Relaxed crystal structures

Zr2N2Po (P63/mmc), relaxed in r2SCAN+rVV10:
{"group": "P6_3/mmc", "cell": {"a": 3.705, "c": 14.519}, "sites": [["Zr", "4f", "1/3", "2/3", 0.0866], ["N", "4f", "1/3", "2/3", 0.5617], ["Po", "2b", 0, 0, 0.25]]}

Li2TaN2 (P-3m1), relaxed in r2SCAN+rVV10:
{"group": "P-3m1", "cell": {"a": 3.096, "c": 5.51}, "sites": [["Ta", "1a", 0, 0, 0], ["N", "2d", "1/3", "2/3", 0.2269], ["Li", "2d", "1/3", "2/3", 0.6244]]}

BiTh2N2 (I4/mmm), relaxed in r2SCAN+rVV10:
{"group": "I4/mmm", "cell": {"a": 4.057, "c": 14.004}, "sites": [["Th", "4e", 0, 0, 0.3321], ["N", "4d", 0, 0.5, 0.25], ["Bi", "2a", 0, 0, 0]]}

BiTh2N2 (I4/mmm), relaxed in PBEsol:
{"group": "I4/mmm", "cell": {"a": 4.031, "c": 13.882}, "sites": [["Th", "4e", 0, 0, 0.3326], ["N", "4d", 0, 0.5, 0.25], ["Bi", "2a", 0, 0, 0]]}

ZnB2N2 (R-3m), relaxed in r2SCAN+rVV10:
{"group": "R-3m", "cell": {"a": 2.503, "c": 29.415}, "sites": [["Zn", "3a", 0, 0, 0], ["N", "6c", 0, 0, 0.1111], ["B", "6c", 0, 0, 0.2224]]}

NaB2N2 (Pmc21), relaxed in r2SCAN+rVV10:
{"group": "Pmc2_1", "cell": {"a": 7.54, "b": 5.008, "c": 4.332}, "sites": [["B", "2a", 0, 0.1248, 0], ["B", "2a", 0, 0.6251, -0.0004], ["N", "2a", 0, 0.1249, 0.3333], ["N", "2a", 0, 0.6251, 0.3331], ["Na", "2b", 0.5, 0.2504, 0.8034]]}

TlB2N2 (Pmc21), relaxed in r2SCAN+rVV10:
{"group": "Pmc2_1", "cell": {"a": 6.927, "b": 4.988, "c": 4.314}, "sites": [["B", "2a", 0, 0.1246, 0.0009], ["B", "2a", 0, 0.6251, 0], ["N", "2a", 0, 0.1251, 0.334], ["N", "2a", 0, 0.6253, 0.3337], ["Tl", "2b", 0.5, 0.2504, 0.7943]]}

Li2NbN2 (P-3m1), relaxed in r2SCAN:
{"group": "P-3m1", "cell": {"a": 3.111, "c": 5.536}, "sites": [["Nb", "1a", 0, 0, 0], ["N", "2d", "1/3", "2/3", 0.2271], ["Li", "2d", "1/3", "2/3", 0.6254]]}

PbTh2N2 (I4/mmm), relaxed in r2SCAN:
{"group": "I4/mmm", "cell": {"a": 4.043, "c": 14.636}, "sites": [["Th", "4e", 0, 0, 0.3291], ["N", "4d", 0, 0.5, 0.25], ["Pb", "2a", 0, 0, 0]]}

Li2NbN2 (P63/mmc), relaxed in r2SCAN:
{"group": "P6_3/mmc", "cell": {"a": 3.073, "c": 11.319}, "sites": [["Nb", "2b", 0, 0, 0.25], ["N", "4f", "1/3", "2/3", 0.1359], ["Li", "4f", "1/3", "2/3", 0.9378]]}

NaB2N2 (P21), relaxed in r2SCAN+rVV10:
{"group": "P2_1", "cell": {"a": 4.997, "b": 4.327, "c": 7.923, "beta": 97.98}, "sites": [["B", "2a", 0.1243, 0, -0.0009], ["B", "2a", 0.6255, -0.0007, 0.0002], ["N", "2a", 0.1249, 0.333, -0.0003], ["N", "2a", 0.6263, 0.333, 0.0058], ["Na", "2a", 0.2698, 0.8271, 0.5881]]}

ZnB2N2 (P-3m1), relaxed in r2SCAN+rVV10:
{"group": "P-3m1", "cell": {"a": 2.503, "c": 19.22}, "sites": [["Zn", "2d", "1/3", "2/3", 0.0681], ["N", "2d", "1/3", "2/3", 0.2452], ["B", "2d", "1/3", "2/3", 0.7549], ["B", "2d", "1/3", "2/3", 0.4152], ["N", "2d", "1/3", "2/3", 0.5848]]}

GaB2N2 (P-3m1), relaxed in r2SCAN+rVV10:
{"group": "P-3m1", "cell": {"a": 2.528, "c": 19.439}, "sites": [["Ga", "2d", "1/3", "2/3", 0.0667], ["N", "2d", "1/3", "2/3", 0.2483], ["B", "2d", "1/3", "2/3", 0.7518], ["B", "2d", "1/3", "2/3", 0.4161], ["N", "2d", "1/3", "2/3", 0.5839]]}

ZnB2N2 (P-3m1), relaxed in PBEsol:
{"group": "P-3m1", "cell": {"a": 2.506, "c": 20.202}, "sites": [["Zn", "2d", "1/3", "2/3", 0.0638], ["N", "2d", "1/3", "2/3", 0.238], ["B", "2d", "1/3", "2/3", 0.7622], ["B", "2d", "1/3", "2/3", 0.4128], ["N", "2d", "1/3", "2/3", 0.5872]]}
